Relaxed structures: amorphous Ge18Si14Te55.8Se12.2

A learned potential made each cell by melting and quenching, and set its density. DFT then relaxed only the atoms.

A cell of the glass (Ge14Se10Si11Te44), relaxed in r2SCAN-D3:
79
Lattice="14.0268 0 0 0 14.0268 0 0 0 14.0268" pbc="T T T"
Ge 6.576 8.597 0.095
Te 9.602 6.048 0.637
Ge 2.943 0.342 0.807
Te 6.884 6.163 0.853
Ge 8.284 10.145 0.994
Te 12.745 12.91 1.01
Te 11.349 2.681 1.219
Te 4.335 8.969 1.343
Si 0.147 6.761 1.707
Te 6.932 12.219 1.821
Te 0.134 9.259 1.854
Te 1.389 3.456 2.116
Te 0.716 0.24 2.307
Se 2.177 5.932 2.325
Se 4.52 0.873 2.611
Te 9.994 9.102 2.622
Si 5.379 10.601 2.978
Te 12.37 6.025 3.446
Se 3.439 11.528 3.77
Te 8.443 2.097 3.971
Ge 13.89 3.924 4.137
Si 3.995 13.639 4.439
Te 0.582 9.213 4.599
Se 12.435 2.154 4.729
Ge 8.877 10.083 4.727
Te 9.233 12.674 4.847
Te 7.783 6.137 4.924
Te 6.368 9.448 5.01
Se 4.768 3.4 5.089
Si 6.436 1.912 5.551
Te 1.995 0.307 5.84
Te 3.433 6.827 5.827
Ge 13.064 7.385 5.772
Se 5.84 13.721 5.802
Ge 8.761 3.898 5.857
Te 11.703 12.439 5.961
Te 0.779 4.533 6.507
Te 10.108 8.684 6.574
Si 12.681 3.137 6.809
Ge 4.949 4.997 6.945
Te 10.828 4.798 7.193
Te 1.8 12.062 7.354
Se 7.379 2.663 7.487
Te 7.105 6.441 7.55
Ge 10.773 10.884 7.825
Te 10.279 1.075 8.123
Te 3.193 8.208 8.194
Te 12.969 1.431 8.591
Te 12.951 10.473 9.131
Te 2.749 2.217 9.2
Ge 4.151 4.427 9.228
Te 8.646 11.73 9.161
Te 3.502 11.708 9.518
Ge 2.345 6.113 9.647
Te 13.466 6.406 9.919
Ge 9.671 1.916 10.543
Te 9.955 7.765 10.509
Te 6.041 0.155 10.623
Si 12.311 8.56 10.607
Te 6.067 4.558 10.93
Ge 8.7 9.96 11.093
Te 0.073 13.329 11.145
Si 3.758 1.09 11.198
Ge 7.323 2.288 11.263
Te 10.688 4.135 11.338
Si 2.553 13.125 11.412
Te 6.234 9.347 11.63
Se 2.7 6.851 12.002
Te 10.316 13.884 12.04
Si 0.466 7.077 12.167
Te 14.01 1.743 12.447
Se 13.642 9.211 12.396
Te 10.079 10.567 13.255
Te 3.765 2.393 13.372
Si 12.002 0.868 13.642
Si 9.739 3.749 13.631
Te 3.266 12.101 13.603
Se 13.403 5.814 13.786
Te 7.647 2.404 13.865

A cell of the glass (Ge15Se10Si11Te45), relaxed in r2SCAN-D3:
81
Lattice="14.1398 0 0 0 14.1398 0 0 0 14.1398" pbc="T T T"
Si 12.268 9.272 0.245
Si 0.394 2.074 0.795
Si 6.667 4.395 0.753
Ge 12.848 13.226 0.909
Se 4.595 5.347 1.255
Te 2.827 1.444 1.411
Te 5.581 9.427 1.597
Te 7.608 2.292 1.768
Te 8.123 6.153 1.875
Te 8.591 12.357 1.965
Se 12.363 5.834 2.073
Te 9.224 9.69 2.235
Si 5.815 7.006 2.261
Te 0.725 12.232 2.268
Te 11.123 0.371 2.407
Te 1.592 7.782 2.539
Ge 0.592 5.191 2.626
Te 11.968 9.876 2.761
Te 13.309 2.096 2.977
Ge 5.789 10.4 4.041
Ge 7.921 2.945 4.304
Te 7.111 12.703 4.29
Ge 2.883 8.089 4.714
Te 5.291 6.753 4.769
Se 9.243 4.977 4.884
Te 3.387 10.595 5.029
Se 13.04 13.419 4.97
Te 9.207 0.984 5.343
Te 5.66 3.073 5.507
Te 0.746 4.803 5.606
Te 12.048 8 5.553
Te 7.054 8.706 5.626
Te 2.323 0.555 5.918
Te 10.943 12.254 6.198
Ge 1.98 6.875 6.698
Ge 0.363 13.168 6.756
Te 11.866 2.458 6.884
Si 10.15 4.308 6.854
Se 0.579 10.745 6.885
Ge 12.375 10.22 7.051
Ge 6.951 1.704 7.429
Te 8.472 11.198 7.547
Si 13.458 4.306 7.619
Te 5.325 12.86 7.587
Se 3.724 5.653 7.822
Te 11.708 6.231 7.806
Si 3.577 0.461 8.094
Te 8.61 3.718 8.778
Ge 6.948 5.895 8.785
Te 1.041 7.916 8.902
Te 4.785 2.382 9.106
Te 13.727 14.063 9.088
Te 5.229 9.112 9.418
Si 2.284 5.804 9.591
Te 8.959 7.482 9.612
Te 12.013 9.956 9.665
Ge 9.864 11.441 9.663
Te 0.583 3.899 9.766
Ge 4.933 11.623 9.842
Ge 2.053 13.968 9.867
Te 7.696 0.497 10.438
Te 10.341 13.841 10.539
Te 2.474 11.516 10.561
Si 7.225 8.715 10.887
Ge 6.036 5.647 11.301
Ge 6.467 12.63 11.548
Te 2.668 1.393 11.839
Te 3.437 5.916 11.785
Te 8.37 10.784 11.911
Te 11.448 5.879 12.242
Se 6.792 3.797 12.706
Se 6.694 7.512 12.724
Te 11.942 11.492 13.268
Se 13.61 0.689 13.411
Te 10.232 7.996 13.555
Se 14.137 8.122 13.723
Si 3.141 13.89 13.679
Te 0.918 4.387 13.859
Te 5.617 13.286 13.931
Te 1.907 11.679 13.992
Si 13.097 6.028 14.104

A cell of the glass (Ge14Se10Si11Te44), relaxed in r2SCAN-D3:
79
Lattice="14.0268 0 0 0 14.0268 0 0 0 14.0268" pbc="T T T"
Te 12.133 8.87 0.014
Si 7.463 6.41 0.337
Te 5.029 7.083 0.583
Te 11.085 13.724 0.613
Te 6.756 0.117 0.756
Ge 1.695 1.282 0.798
Te 7.096 3.939 0.807
Ge 9.58 2.521 0.921
Te 1.115 5.748 1.032
Ge 2.582 11.801 0.968
Ge 5.542 9.493 1.35
Ge 7.992 9.895 1.406
Te 11.217 4.638 1.519
Te 1.912 9.29 1.78
Ge 13.74 3.606 1.972
Te 8.965 7.582 2.014
Te 3.259 3.023 2.087
Ge 8.909 13.475 2.137
Ge 12.595 12.552 2.334
Te 12.226 9.939 2.539
Te 0.955 13.585 2.76
Se 8.417 11.408 3.271
Te 4.809 1.297 3.662
Te 4.624 10.241 3.717
Te 9.58 1.079 4.159
Ge 11.031 4.293 4.198
Te 5.619 6.167 4.152
Te 8.264 4.07 4.351
Te 1.575 7.138 4.446
Se 11.224 6.782 4.718
Si 3.934 7.981 4.703
Te 11.652 13.218 4.77
Ge 10.552 10.767 5.416
Se 7.79 8.857 5.73
Te 2.366 4.932 6.038
Te 13.905 3.787 6.129
Te 4.696 2.27 6.325
Si 6.296 7.186 6.351
Te 13.375 10.249 6.449
Ge 8.819 4.662 6.834
Si 10.81 6.127 6.828
Se 4.311 8.134 6.975
Te 6.883 0.824 7.135
Se 5.577 11.698 7.148
Si 7.453 10.348 7.431
Te 9.403 11.919 7.555
Si 12.736 5.279 7.854
Se 6.996 5.774 7.976
Te 9.084 2.417 8.07
Se 0.157 6.992 8.384
Si 12.686 8.724 8.439
Te 10.311 7.977 8.47
Ge 13.521 11.997 8.454
Te 12.392 0.336 8.567
Te 2.059 13.02 8.823
Si 5.477 11.399 9.43
Te 1.867 2.997 9.625
Te 6.867 9.318 9.683
Te 11.914 4.041 9.916
Te 3.081 10.787 10.022
Te 12.832 10.39 10.358
Te 6.344 13.492 10.601
Te 5.842 3.154 10.773
Ge 1.439 0.732 10.905
Te 12.896 0.074 11.229
Te 2.787 4.525 11.662
Te 12.324 5.809 12.003
Te 8.356 6.289 12.03
Se 1.478 8.063 12.04
Si 7.633 3.821 12.212
Te 9.669 2.333 12.259
Si 0.782 5.901 12.564
Te 3.176 0.376 12.853
Ge 6.678 12.274 12.912
Te 8.791 10.759 13.121
Te 4.658 10.637 13.206
Se 0.797 11.585 13.231
Si 0.582 9.374 13.711
Se 13.849 2.301 13.868

A cell of the glass (Ge14Se9Si11Te44), relaxed in r2SCAN-D3:
78
Lattice="13.9688 0 0 0 13.9688 0 0 0 13.9688" pbc="T T T"
Si 1.933 3.991 0.285
Te 7.77 9.409 0.424
Te 4.104 2.813 0.744
Ge 11.535 0.005 1.051
Te 0.157 0.01 1.257
Te 13.456 7.938 1.279
Te 1.939 11.262 1.551
Si 1.839 7.211 1.791
Te 3.584 9.015 2.108
Te 10.836 2.261 2.161
Te 10.309 11.947 2.167
Ge 8.058 13.211 2.151
Te 0.557 3.657 2.365
Te 6.207 11.749 3.236
Ge 8.732 1.344 3.325
Te 7.108 3.41 3.347
Si 1.549 5.651 3.534
Si 12.885 8.333 3.683
Se 10.593 7.941 3.759
Si 1.377 11.559 4.004
Te 1.973 0.063 4.484
Te 12.976 10.715 4.534
Te 3.471 4.532 4.699
Te 0.033 6.685 5.257
Te 3.005 10.235 5.352
Te 5.77 13.406 5.353
Si 8.019 4.33 5.521
Te 9.759 0.666 5.636
Te 7.63 6.882 5.641
Te 10.514 4.333 5.836
Si 10.209 6.843 5.752
Te 8.862 10.574 6.014
Se 13.572 2.525 6.063
Si 8.023 12.975 6.385
Te 3.93 6.549 6.534
Si 0.844 0.702 6.65
Te 6.455 3.124 7.137
Te 13.514 12.656 7.321
Ge 1.815 11.287 7.47
Te 11.384 8.123 7.587
Ge 6.071 5.928 8.031
Te 1.202 8.915 8.222
Ge 13.827 3.132 8.389
Te 5.472 9.081 8.437
Ge 7.798 10.47 8.352
Te 1.887 1.555 8.838
Te 3.66 12.532 8.848
Te 0.732 5.502 8.918
Te 7.745 13.025 8.887
Ge 12.411 6.525 9.467
Te 11.522 2.612 9.573
Te 7.495 2.68 9.816
Se 8.972 5.778 10.007
Se 8.804 9.235 10.174
Si 11.014 4.879 10.518
Ge 0.621 9.561 10.639
Te 5.309 1.268 10.766
Ge 6.502 9.246 10.804
Te 4.55 5.401 10.932
Te 13.846 12.025 11.163
Ge 2.492 12.113 11.194
Te 12.636 8.133 11.478
Se 5.997 11.403 11.642
Te 10.137 11.746 11.871
Te 2.879 9.622 11.972
Te 0.731 3.166 12.25
Ge 8.184 5.841 12.295
Ge 5.213 3.31 12.406
Te 10.807 0.33 12.54
Ge 0.621 0.488 12.592
Te 5.987 7.385 12.669
Se 3.053 13.864 12.686
Se 11.298 4.707 12.791
Si 7.855 11.543 13.013
Te 7.761 3.395 13.09
Te 10.057 6.845 13.711
Se 2.468 6.188 13.811
Se 7.241 13.575 13.909

A cell of the glass (Ge14Se10Si11Te44), relaxed in r2SCAN-D3:
79
Lattice="14.0268 0 0 0 14.0268 0 0 0 14.0268" pbc="T T T"
Se 7.633 0.222 0.161
Se 5.914 3.687 0.392
Si 4.265 9.779 0.403
Si 1.924 0.602 0.693
Si 0.575 3.387 0.754
Te 11.06 10.264 0.815
Te 8.954 8.583 1.273
Te 2.172 5.212 1.519
Te 5.309 7.947 1.715
Te 4.202 0.527 1.788
Ge 0.928 8.936 2.04
Te 9.472 5.26 2.145
Te 2.882 10.953 2.196
Te 0.159 1.43 2.304
Te 9.675 2.501 2.331
Te 12.77 10.275 3.022
Se 6.765 11.557 3.039
Te 12.803 5.598 3.587
Ge 5.012 9.863 3.744
Te 7.289 5.516 3.826
Ge 1.309 5.311 3.994
Si 7.164 12.44 5.093
Te 6.311 0.79 5.244
Te 2.365 3.192 5.157
Te 9.678 12.464 5.186
Te 1.975 7.445 5.346
Te 2.893 12.588 5.549
Se 12.707 1.837 5.623
Te 4.689 7.071 5.571
Te 8.132 7.368 5.71
Te 11.905 5.937 6.227
Te 13.446 11.571 6.26
Si 0.45 2.723 6.74
Te 9.224 3.253 6.73
Se 6.545 10.871 6.677
Ge 3.698 0.877 6.876
Si 4.502 11.671 7.272
Ge 11.115 1.656 7.42
Ge 10.296 13.332 7.573
Ge 7.361 1.599 7.711
Te 13.865 4.918 7.864
Ge 1.304 12.426 7.898
Ge 5.108 6.049 7.986
Se 10.52 9.598 7.958
Si 11.767 11.528 8.086
Te 5.209 3.344 8.307
Te 3.134 9.835 8.345
Te 7.602 6.722 8.443
Te 1.389 1.232 8.53
Se 4.792 13.442 8.636
Te 8.785 13.479 9.72
Te 12.028 2.352 9.77
Te 3.452 6.921 9.81
Si 11.311 8.636 9.896
Se 13.567 8.696 10.018
Te 10.844 6.174 10.104
Te 12.758 12.105 10.349
Ge 3.46 11.178 10.738
Ge 11.117 0.126 10.784
Te 5.991 10.4 10.918
Ge 5.173 3.428 10.97
Ge 13.434 6.397 11.082
Te 2.893 4.635 11.319
Te 4.847 0.946 11.664
Te 9.858 9.699 11.689
Te 6.982 6.759 11.997
Se 8.969 3.303 12.199
Si 6.915 4.296 12.443
Te 2.758 8.955 12.443
Ge 9.566 7.324 12.868
Se 1.68 2.221 13.091
Te 1.014 12.879 13.101
Te 11.315 0.517 13.376
Te 5.905 11.448 13.451
Te 0.446 10.111 13.565
Te 12.45 4.214 13.713
Te 12.75 6.963 13.726
Si 5.686 1.438 13.981
Si 9.226 1.839 13.959

A cell of the glass (Ge14Se9Si11Te43), relaxed in r2SCAN-D3:
77
Lattice="13.901 0 0 0 13.901 0 0 0 13.901" pbc="T T T"
Se 5.087 10.289 0.129
Te 11.979 9.021 0.344
Se 1.538 9.43 0.444
Te 7.254 13.701 0.445
Te 12.574 2.961 0.714
Se 6.964 5.359 0.663
Ge 9.314 4.845 0.823
Te 11.018 13.187 1.062
Si 3.479 9.676 1.614
Se 0.66 6.131 1.737
Si 0.075 8.361 1.849
Si 11.135 10.755 1.97
Te 9.156 2.631 2.2
Te 4.549 2.649 2.362
Te 10.408 6.63 2.367
Te 4.12 7.388 2.402
Ge 6.832 3.839 2.5
Te 0.625 2.469 2.628
Te 0.436 12.492 2.655
Te 8.821 10.225 2.835
Ge 6.758 7.647 2.911
Te 5.999 12.789 3.321
Te 2.898 11.45 3.39
Si 0.664 4.798 3.638
Si 12.677 10.922 3.738
Se 13.725 8.888 4.038
Te 8.761 12.662 4.221
Ge 9.686 5.511 4.606
Te 6.929 5.45 4.655
Si 3.966 2.853 4.817
Te 11.554 1.266 5.151
Te 2.724 5.007 5.247
Te 6.46 9.301 5.262
Te 2.579 0.841 5.389
Se 13.085 5.214 5.367
Si 11.233 3.805 5.525
Ge 5.052 13.865 5.505
Te 11.523 11.631 5.813
Te 10.448 7.657 5.982
Te 6.087 2.312 6.139
Te 4.028 8.5 6.337
Te 1.082 11.536 6.937
Ge 8.17 8.261 7.039
Ge 3.531 10.801 7.534
Te 5.594 12.375 7.527
Si 11.045 1.494 7.612
Se 10.762 3.784 7.779
Te 1.11 7.391 8.036
Te 8.981 0.254 8.352
Se 8.613 10.191 8.374
Te 7.308 6.236 8.471
Si 0.732 9.749 8.715
Te 12.943 0.458 8.917
Te 3.943 4.128 9.486
Te 2.798 1.633 9.607
Ge 3.485 7.562 9.566
Te 12.442 10.325 9.783
Te 2.915 10.251 10.08
Te 11.246 7.859 10.324
Si 9.024 9.099 10.329
Te 13.81 4.566 10.661
Te 7.035 7.626 10.818
Ge 9.394 0.797 10.867
Te 5.628 12.689 10.944
Ge 11.918 0.834 11.287
Te 8.191 3.093 11.308
Si 2.327 4.964 11.286
Se 2.71 7.085 11.87
Ge 7.998 12.937 11.973
Ge 2.06 1.596 12.143
Ge 13.583 2.453 12.192
Te 10.258 4.58 12.275
Te 9.251 10.651 12.286
Te 12.751 12.757 12.849
Te 2.984 3.678 13.325
Ge 4.97 12.656 13.474
Te 2.389 13.318 13.56
